Relaxed surfaces of Zn2InAgTe4 (I-4)

Miller indices refer to the conventional cell with roughly a = 6.3 Å, c = 12.6 Å. A slab's termination, or an adsorbate's site, needn't be the most stable one. Unless it was free, the lattice is the bulk crystal's, which may come from another functional.

A (102) slab (5 Ag, 5 In, 20 Te and 10 Zn atoms), relaxed in r2SCAN with the first 8 atoms held:
40
Lattice="6.3025 0 0 0 17.7847 0 0 0 23.4659" pbc="T T F"
Te 1.561 0.095 11.646
Zn 3.151 2.213 11.714
Te 1.699 4.428 11.685
Zn 3.151 6.659 11.714
Ag 3.151 11.105 11.714
Te 1.453 13.299 11.706
In 3.151 15.551 11.714
Te 1.59 8.813 11.82
Te 1.633 4.628 6.828
Te 1.243 0.065 7.121
Te 1.419 13.217 7.126
Te 1.555 8.887 7.194
Ag 2.615 15.575 7.798
In 2.629 2.292 7.885
Zn 2.758 6.693 7.868
Zn 2.692 11.158 7.901
Ag 0.279 4.384 9.252
Zn 0.124 13.403 9.353
Te 4.823 15.534 9.435
Zn 0.004 17.723 9.442
Te 4.699 6.539 9.549
In 6.247 8.894 9.507
Te 4.753 11.257 9.467
Te 4.8 2.204 9.611
Te 4.958 11.084 13.845
Te 4.65 2.093 13.894
Te 4.699 6.74 13.891
Zn 6.278 13.41 13.93
In 6.286 4.406 13.984
Zn 0.074 8.768 14.025
Te 4.792 15.592 14
Ag 0.305 0.035 14.181
In 2.718 11.124 15.424
Zn 2.66 2.101 15.595
Zn 2.746 15.671 15.581
Ag 2.616 6.538 15.655
Te 1.44 13.468 16.163
Te 1.38 8.906 16.298
Te 1.382 4.225 16.373
Te 1.668 17.732 16.575

A (100) slab (4 Ag, 4 In, 16 Te and 8 Zn atoms), relaxed in r2SCAN:
32
Lattice="6.3025 0 0 0 12.5464 0 0 0 26.9758" pbc="T T F"
Te 2.143 11.812 7.182
Te 4.274 1.122 7.387
Zn 0.128 0.046 8.82
In 0.969 5.209 8.815
Ag 2.717 9.993 9.099
Zn 3.432 2.694 9.274
Te 4.484 4.879 10.103
Te 1.561 7.86 10.333
Te 4.998 10.924 10.374
Te 1.411 1.66 10.489
Ag 6.003 3.435 11.889
Zn 3.109 6.398 11.888
In 3.195 12.486 11.937
Zn 0.124 9.328 11.956
Te 1.661 4.701 13.404
Te 4.735 7.894 13.38
Te 4.719 1.621 13.596
Te 1.49 10.974 13.572
Zn 3.027 3.055 15.02
In 6.259 6.212 15.039
Zn 0.042 0.124 15.088
Ag 3.451 9.708 15.087
Te 1.741 7.933 16.487
Te 1.591 1.587 16.643
Te 4.456 4.651 16.602
Te 4.969 11.152 16.873
Zn 6.022 8.967 17.702
Ag 0.435 3.72 17.877
Zn 3.023 6.319 18.156
In 2.183 11.482 18.16
Te 5.18 7.395 19.589
Te 1.008 5.539 19.794

A (102) slab (10 Ag, 10 In, 40 Te and 20 Zn atoms), relaxed in r2SCAN with the first 32 atoms held:
80
Lattice="6.3025 0 0 0 35.5694 0 0 0 25.5153" pbc="T T F"
Te 4.604 2.174 11.532
In 0 4.425 11.541
Te 4.712 6.754 11.473
Zn 0 8.872 11.541
Te 4.85 11.087 11.512
Zn 0 13.318 11.541
Ag 0 17.764 11.541
Te 4.604 19.958 11.532
In 0 22.21 11.541
Te 4.712 24.539 11.473
Zn 0 26.656 11.541
Te 4.85 28.871 11.512
Zn 0 31.103 11.541
Ag 0 35.549 11.541
Te 4.741 15.472 11.646
Te 4.741 33.257 11.646
Te 1.561 13.413 13.696
Te 1.699 17.745 13.735
Te 1.561 31.198 13.696
Te 1.699 35.53 13.735
Zn 3.151 2.192 13.764
Ag 3.151 6.638 13.764
Te 1.453 8.832 13.755
In 3.151 11.084 13.764
Zn 3.151 15.531 13.764
Zn 3.151 19.977 13.764
Ag 3.151 24.423 13.764
Te 1.453 26.617 13.755
In 3.151 28.869 13.764
Zn 3.151 33.315 13.764
Te 1.59 4.346 13.869
Te 1.59 22.131 13.869
Te 4.13 0.073 8.084
Te 0.874 0.155 8.867
Te 1.443 17.926 9.039
Te 1.571 4.34 9.173
Te 1.219 13.333 9.192
Te 1.512 22.246 9.176
Te 1.279 31.24 9.193
Te 1.351 8.736 9.297
Te 1.357 26.611 9.301
Zn 2.87 2.046 9.531
In 2.771 33.549 9.61
Zn 2.642 6.626 9.896
Ag 2.61 11.071 9.916
In 2.57 15.583 9.917
Zn 2.651 20.024 9.864
Zn 2.633 24.521 9.921
Ag 2.615 28.973 9.898
Te 4.798 2.13 15.847
Te 4.905 6.647 15.906
Te 4.648 15.406 15.94
Te 4.702 20.028 15.925
Te 4.952 24.376 15.884
Te 4.827 33.515 15.901
Zn 6.238 4.293 15.999
Zn 6.278 8.953 15.977
In 0.006 17.7 16.043
Zn 6.284 26.7 15.97
Te 4.773 11.125 16.062
Zn 0.06 22.059 16.059
Te 4.759 28.866 16.092
Ag 0.159 31.231 16.138
Ag 0.301 13.34 16.224
In 0.846 0.302 16.604
Zn 3.243 32.27 17.296
Ag 2.665 2.519 17.381
In 2.659 6.656 17.474
In 2.72 24.353 17.463
Zn 2.729 11.189 17.643
Zn 2.663 15.4 17.649
Zn 2.69 28.798 17.641
Ag 2.626 19.801 17.688
Te 1.405 9.006 18.237
Te 1.368 22.154 18.336
Te 1.387 26.652 18.254
Te 1.191 4.509 18.362
Te 1.379 17.514 18.445
Te 1.654 13.258 18.628
Te 1.61 30.928 18.562

A (110) slab (3 Ag, 3 In, 12 Te and 6 Zn atoms), relaxed in r2SCAN with the first 8 atoms held:
24
Lattice="7.695 0 0 -2.5331 7.2661 0 0 0 25.7153" pbc="T T F"
Te 3.836 2.647 11.657
Zn 3.848 0 11.754
Ag -1.267 3.633 11.754
Te -1.189 6.405 11.851
Te 2.628 6.452 13.905
Zn 0 0 13.982
In 2.581 3.633 13.982
Te -0.066 2.661 14.059
Te -1.365 6.331 7.124
Te 3.775 2.892 7.174
Ag 3.474 0.308 7.907
Zn 5.997 3.888 7.885
In 0.019 0.003 9.437
Zn 2.635 3.592 9.362
Te 0.073 2.817 9.479
Te 2.555 6.258 9.682
Te -1.151 6.301 16.091
Zn -1.26 3.642 16.213
Te 3.936 2.708 16.317
Ag 1.611 7.114 16.408
In 7.238 0.176 17.787
Zn 2.271 3.905 17.867
Te -0.071 2.86 18.508
Te 2.501 6.256 18.928

A (103) slab (3 Ag, 3 In, 12 Te and 6 Zn atoms), relaxed in r2SCAN with the first 10 atoms held:
24
Lattice="6.3025 0 0 -3.1512 11.3457 0 0 0 24.4323" pbc="T T F"
Ag 0 11.297 10.263
Te 1.453 2.105 10.685
In 3.151 4.311 11.134
Te 1.561 6.608 11.524
Zn 3.151 8.671 12.005
Te 1.699 10.849 12.411
Zn 0 1.686 12.876
Te 4.741 3.778 13.402
Ag 0 6.046 13.748
Te -1.699 8.199 14.169
Te 1.269 7.337 7.104
Te 4.606 0.547 7.869
In 2.536 9.395 8.268
Te 4.634 4.763 8.806
Zn -0.519 2.475 9.046
Zn 0.009 6.794 9.286
Te -1.554 9 9.943
In 0.015 10.419 14.633
Te 1.617 1.441 14.995
Zn 2.75 3.848 15.014
Zn 2.582 7.848 15.795
Te 1.452 5.599 16.21
Ag 6.126 0.162 16.415
Te 1.215 9.695 17.066
